Relaxed structures: C2/m AlNbO4(001) on P-3m1 CaMg2As2(0001)

4 cells of AlNbO4(001) on 6 of CaMg2As2(0001), with [130] along [11-20]; the film is strained by +5.0% and +2.3% in the plane and −1.7% along its normal. The learned potential PET-MAD placed the film on the substrate, for up to three pairs of terminations. DFT then relaxed up to 6 Å on each side of the interface, with the rest of the substrate held and the rest of the film rigid, and the same atoms of each slab alone.

The interface (24 Al, 36 As, 18 Ca, 36 Mg, 24 Nb and 96 O atoms), relaxed in r2SCAN+rVV10:
234
Lattice="-8.6709 0 0 2.1677 -11.2638 0 0 0 51.2" pbc="T T F"
Mg -4.338 -10.008 6.851
Mg -0.003 -10.008 6.851
Mg -6.506 -6.253 6.851
Mg -2.17 -6.253 6.851
Mg -4.338 -2.499 6.851
Mg -0.003 -2.499 6.851
As -6.505 -8.758 7.47
As -2.17 -8.758 7.47
As -4.337 -5.003 7.47
As -0.002 -5.003 7.47
As -6.505 -1.248 7.47
As -2.17 -1.248 7.47
Ca -6.5 -11.26 9.304
Ca -2.164 -11.26 9.304
Ca -4.332 -7.505 9.304
Ca 0.004 -7.505 9.304
Ca -6.5 -3.75 9.304
Ca -2.164 -3.75 9.304
As -4.335 -10.013 11.052
As 0 -10.013 11.052
As -6.503 -6.258 11.052
As -2.167 -6.258 11.052
As -4.335 -2.504 11.052
As 0 -2.504 11.052
Mg -6.503 -8.761 11.87
Mg -2.168 -8.761 11.87
Mg -4.335 -5.006 11.87
Mg 0 -5.006 11.87
Mg -6.503 -1.252 11.87
Mg -2.168 -1.252 11.87
Mg -4.335 -10.012 13.772
Mg 0 -10.012 13.772
Mg -6.503 -6.258 13.772
Mg -2.168 -6.258 13.772
Mg -4.335 -2.503 13.772
Mg 0 -2.503 13.772
As -6.503 -8.761 14.591
As -2.168 -8.761 14.591
As -4.335 -5.006 14.591
As 0 -5.006 14.591
As -6.503 -1.252 14.591
As -2.168 -1.252 14.591
Ca -4.335 -7.509 16.371
Ca 0 -7.509 16.371
Ca -6.503 -3.755 16.371
Ca -2.168 -3.755 16.371
Ca -4.335 0 16.371
Ca 0 0 16.371
As -4.335 -10.012 18.151
As 0 -10.012 18.151
As -6.503 -6.258 18.151
As -2.168 -6.258 18.151
As -4.335 -2.503 18.151
As 0 -2.503 18.151
Mg -6.503 -8.761 18.97
Mg -2.168 -8.761 18.97
Mg -4.335 -5.006 18.97
Mg 0 -5.006 18.97
Mg -6.503 -1.252 18.97
Mg -2.168 -1.252 18.97
Mg -4.335 -10.012 20.872
Mg 0 -10.012 20.872
Mg -6.503 -6.258 20.872
Mg -2.168 -6.258 20.872
Mg -4.335 -2.503 20.872
Mg 0 -2.503 20.872
As -6.502 -8.741 21.671
As -2.171 -8.736 21.673
As -4.343 -5.016 21.712
As 0.011 -4.994 21.744
As -6.523 -1.279 21.675
As -2.161 -1.275 21.671
Ca 2.147 -11.213 23.37
Ca -4.379 -0.009 23.352
Ca -4.389 -7.51 23.548
Ca 0.056 -7.519 23.522
Ca -6.444 -3.763 23.46
Ca -2.223 -3.786 23.479
As -4.324 -10.045 24.976
As -0.08 -10.026 24.983
As -4.382 -2.525 25.142
As -2.072 -6.21 25.345
As -0.09 -2.362 25.524
As -6.501 -6.405 25.668
Mg -2.37 -1.132 25.816
Mg 0.093 -4.947 25.889
Mg -2.235 -8.855 25.953
Mg -6.49 -1.151 26.12
Mg -4.311 -4.928 26.247
Mg -6.502 -9.814 26.425
O -7.809 -0.069 27.58
O -2.43 -9.717 27.776
O -5.237 -3.864 27.828
O -2.754 -0.939 27.79
O 0.699 -9.567 27.894
O 0.195 -4.365 27.946
O -5.355 -8.734 28.024
O -3.52 -5.983 27.994
O -2.271 -3.559 28.034
Al -0.664 -2.7 27.98
O -5.478 -1.023 28.02
Al -0.84 -10.468 28.118
O -0.529 -6.988 28.322
Al -6.709 -4.716 28.286
Nb -4.156 -2.316 28.287
Nb -4.255 -10.436 28.352
Nb -1.765 -5.431 28.404
Nb 1.097 -7.841 28.514
Al -4.683 -7.176 28.49
O -6.213 -6.365 28.744
O -0.558 -2.099 29.711
O -1.039 -10.374 29.906
O -3.835 -7.66 29.94
O -6.729 -4.25 30.009
O -4.421 -10.696 30.146
O -4.025 -2.401 30.105
O -1.494 -5.276 30.188
O 1.268 -8.164 30.268
Nb -0.689 -2.031 31.55
Nb -1.219 -10.477 31.687
Nb -3.938 -7.686 31.741
O -5.713 -6.55 31.745
Nb -6.679 -4.794 31.708
O -2.41 -0.975 31.777
O -2.938 -9.376 31.89
O 0.189 -3.765 31.88
Al -3.876 -2.324 31.938
Al -4.414 -10.767 31.953
Al 1.524 -7.919 32.008
Al -1.212 -5.105 31.984
O -8.012 -0.813 32.108
O -5.504 -9.076 32.221
O -2.608 -6.434 32.233
O 0.442 -6.26 32.204
O -5.283 -3.619 32.235
O -2.28 -3.451 32.188
O -4.955 -0.639 32.194
O 0.112 -9.261 32.253
O -4.39 -10.7 33.902
O -1.352 -10.537 33.91
O -7.1 -7.884 33.902
O -4.061 -7.721 33.91
O -1.139 -5.068 33.902
O -6.771 -4.905 33.91
O -3.849 -2.252 33.902
O -0.81 -2.089 33.91
Al -5.476 -9.034 34.112
Al 0.486 -6.218 34.112
Al -2.224 -3.402 34.112
Al -4.934 -0.586 34.112
O 1.754 -10.405 34.285
O -0.956 -7.589 34.285
O -3.666 -4.773 34.285
O -6.375 -1.957 34.285
Nb 0.023 -9.355 34.451
Nb -2.687 -6.539 34.451
Nb -5.396 -3.723 34.451
Nb -8.106 -0.907 34.451
O -5.371 -8.906 35.919
O 0.59 -6.091 35.919
O -2.119 -3.275 35.919
O -4.829 -0.459 35.919
O -0.073 -9.443 36.243
O -2.783 -6.627 36.243
O -5.492 -3.811 36.243
O -8.202 -0.995 36.243
Nb -5.474 -8.996 37.71
Nb 0.488 -6.18 37.71
Nb -2.222 -3.364 37.71
Nb -4.932 -0.548 37.71
O -4.489 -10.754 37.877
O 1.472 -7.938 37.877
O -1.238 -5.122 37.877
O -3.947 -2.306 37.877
Al 0.03 -9.321 38.05
Al -2.68 -6.505 38.05
Al -5.39 -3.689 38.05
Al -8.099 -0.873 38.05
O -1.385 -10.631 38.255
O 1.653 -10.46 38.259
O -4.095 -7.815 38.255
O -1.056 -7.645 38.259
O -6.804 -4.999 38.255
O -3.766 -4.829 38.259
O -0.843 -2.183 38.255
O -6.476 -2.013 38.259
O 0.075 -9.262 39.958
O -5.56 -9.119 39.977
O -2.635 -6.446 39.958
O 0.402 -6.303 39.977
O -5.345 -3.63 39.958
O -2.308 -3.487 39.977
O -8.055 -0.814 39.958
O -5.018 -0.671 39.977
Al 1.697 -10.42 40.182
Al -1.012 -7.604 40.182
Al -3.722 -4.788 40.182
Al -6.432 -1.972 40.182
O -2.448 -8.961 40.318
O -5.158 -6.145 40.318
O -7.867 -3.329 40.318
O -1.906 -0.513 40.318
Nb -1.473 -10.73 40.475
Nb -4.183 -7.914 40.475
Nb -6.893 -5.098 40.475
Nb -0.931 -2.282 40.475
O 1.805 -10.304 42.018
O -0.904 -7.488 42.018
O -3.614 -4.672 42.018
O -6.324 -1.856 42.018
O -1.528 -10.794 42.262
O -4.238 -7.978 42.262
O -6.948 -5.162 42.262
O -0.986 -2.347 42.262
Nb 1.74 -10.361 43.803
Nb -0.969 -7.546 43.803
Nb -3.679 -4.73 43.803
Nb -6.389 -1.914 43.803
Al -1.49 -10.695 44.038
Al -4.2 -7.879 44.038
Al -6.91 -5.063 44.038
Al -0.948 -2.247 44.038
O -0.002 -9.325 44.141
O -2.712 -6.509 44.141
O -5.422 -3.693 44.141
O -8.131 -0.877 44.141
O -2.475 -8.99 44.295
O -5.184 -6.174 44.295
O -7.894 -3.358 44.295
O -1.933 -0.542 44.295
O -5.59 -9.159 44.352
O 0.371 -6.343 44.352
O -2.339 -3.527 44.352
O -5.048 -0.711 44.352

The strained slab of C2/m AlNbO4(001) alone (24 Al, 24 Nb and 96 O atoms), relaxed in r2SCAN+rVV10:
144
Lattice="-8.6709 0 0 2.1677 -11.2638 0 0 0 30.24" pbc="T T F"
O -2.973 -10.159 6.827
O -5.02 -3.704 6.759
O -8.088 -0.937 6.812
O -3.107 -0.868 6.838
O 0.132 -9.35 6.893
O -5.546 -8.653 7.043
O -2.97 -6.216 6.974
O 0.538 -3.95 7.015
O -0.048 -6.59 7.086
O -6.042 -6.265 7.05
O -1.927 -3.354 7.068
Al -1.255 -10.436 7.223
Al -4.508 -7.147 7.339
Al -6.48 -4.564 7.296
Al -0.298 -2.405 7.294
Nb -4.432 -11.19 7.547
Nb 1.326 -8.018 7.457
Nb -1.376 -5.312 7.464
Nb -3.844 -2.459 7.531
O -5.533 -1.37 7.8
O -1.24 -10.377 9.016
O -4.046 -7.485 9.02
O -0.591 -2.012 9.011
O -6.498 -4.563 9.073
O -4.717 -10.759 9.292
O 1.331 -8.041 9.257
O -1.362 -5.257 9.255
O -3.775 -2.639 9.326
Nb -1.285 -10.472 10.803
Nb -4.002 -7.656 10.81
Nb -6.691 -4.818 10.832
Nb -0.737 -2.024 10.805
O -3.026 -9.389 10.944
O -2.449 -0.95 10.95
O -5.753 -6.582 10.96
O 0.228 -3.792 10.962
Al -4.485 -10.748 11.078
Al 1.489 -7.939 11.087
Al -1.204 -5.136 11.097
Al -3.885 -2.343 11.104
O 0.081 -9.253 11.32
O -5.551 -9.085 11.34
O -2.627 -6.441 11.316
O 0.411 -6.285 11.323
O -8.04 -0.817 11.328
O -4.985 -0.654 11.303
O -5.319 -3.611 11.362
O -2.266 -3.476 11.356
O -4.41 -10.714 13.027
O -1.371 -10.551 13.035
O -7.12 -7.898 13.027
O -4.081 -7.735 13.035
O -1.159 -5.082 13.027
O -6.791 -4.919 13.035
O -3.868 -2.266 13.027
O -0.829 -2.103 13.035
Al -5.495 -9.048 13.237
Al 0.466 -6.232 13.237
Al -2.244 -3.416 13.237
Al -4.953 -0.6 13.237
O 1.734 -10.419 13.41
O -0.976 -7.603 13.41
O -3.685 -4.787 13.41
O -6.395 -1.971 13.41
Nb 0.004 -9.369 13.576
Nb -2.706 -6.553 13.576
Nb -5.416 -3.737 13.576
Nb -8.126 -0.921 13.576
O -5.391 -8.921 15.044
O 0.571 -6.105 15.044
O -2.139 -3.289 15.044
O -4.849 -0.473 15.044
O -0.092 -9.457 15.368
O -2.802 -6.641 15.368
O -5.512 -3.825 15.368
O -8.221 -1.009 15.368
Nb -5.493 -9.01 16.835
Nb 0.468 -6.194 16.835
Nb -2.242 -3.378 16.835
Nb -4.951 -0.562 16.835
O -4.509 -10.768 17.002
O 1.452 -7.952 17.002
O -1.258 -5.136 17.002
O -3.967 -2.32 17.002
Al 0.01 -9.335 17.176
Al -2.7 -6.519 17.176
Al -5.409 -3.703 17.176
Al -8.119 -0.887 17.176
O -1.405 -10.645 17.38
O 1.634 -10.475 17.384
O -4.114 -7.829 17.38
O -1.076 -7.659 17.384
O -6.824 -5.013 17.38
O -3.786 -4.843 17.384
O -0.863 -2.197 17.38
O -6.495 -2.027 17.384
O 0.055 -9.276 19.083
O -5.579 -9.133 19.103
O -2.655 -6.46 19.083
O 0.382 -6.317 19.103
O -5.364 -3.644 19.083
O -2.328 -3.501 19.103
O -8.074 -0.828 19.083
O -5.037 -0.685 19.103
Al 1.678 -10.434 19.307
Al -1.032 -7.618 19.307
Al -3.742 -4.802 19.307
Al -6.451 -1.986 19.307
O -2.468 -8.975 19.443
O -5.177 -6.159 19.443
O -7.887 -3.343 19.443
O -1.926 -0.527 19.443
Nb -1.493 -10.744 19.6
Nb -4.203 -7.928 19.6
Nb -6.912 -5.112 19.6
Nb -0.951 -2.296 19.6
O 1.786 -10.318 21.143
O -0.924 -7.502 21.143
O -3.634 -4.686 21.143
O -6.343 -1.87 21.143
O -1.548 -10.808 21.387
O -4.258 -7.992 21.387
O -6.967 -5.176 21.387
O -1.006 -2.361 21.387
Nb 1.721 -10.376 22.929
Nb -0.989 -7.559 22.929
Nb -3.699 -4.744 22.929
Nb -6.408 -1.928 22.929
Al -1.51 -10.709 23.164
Al -4.22 -7.893 23.164
Al -6.929 -5.077 23.164
Al -0.968 -2.261 23.164
O -0.022 -9.339 23.267
O -2.732 -6.523 23.267
O -5.441 -3.707 23.267
O -8.151 -0.891 23.267
O -2.494 -9.004 23.421
O -5.204 -6.188 23.421
O -7.914 -3.372 23.421
O -1.952 -0.556 23.421
O -5.61 -9.173 23.478
O 0.351 -6.357 23.478
O -2.358 -3.541 23.478
O -5.068 -0.725 23.478
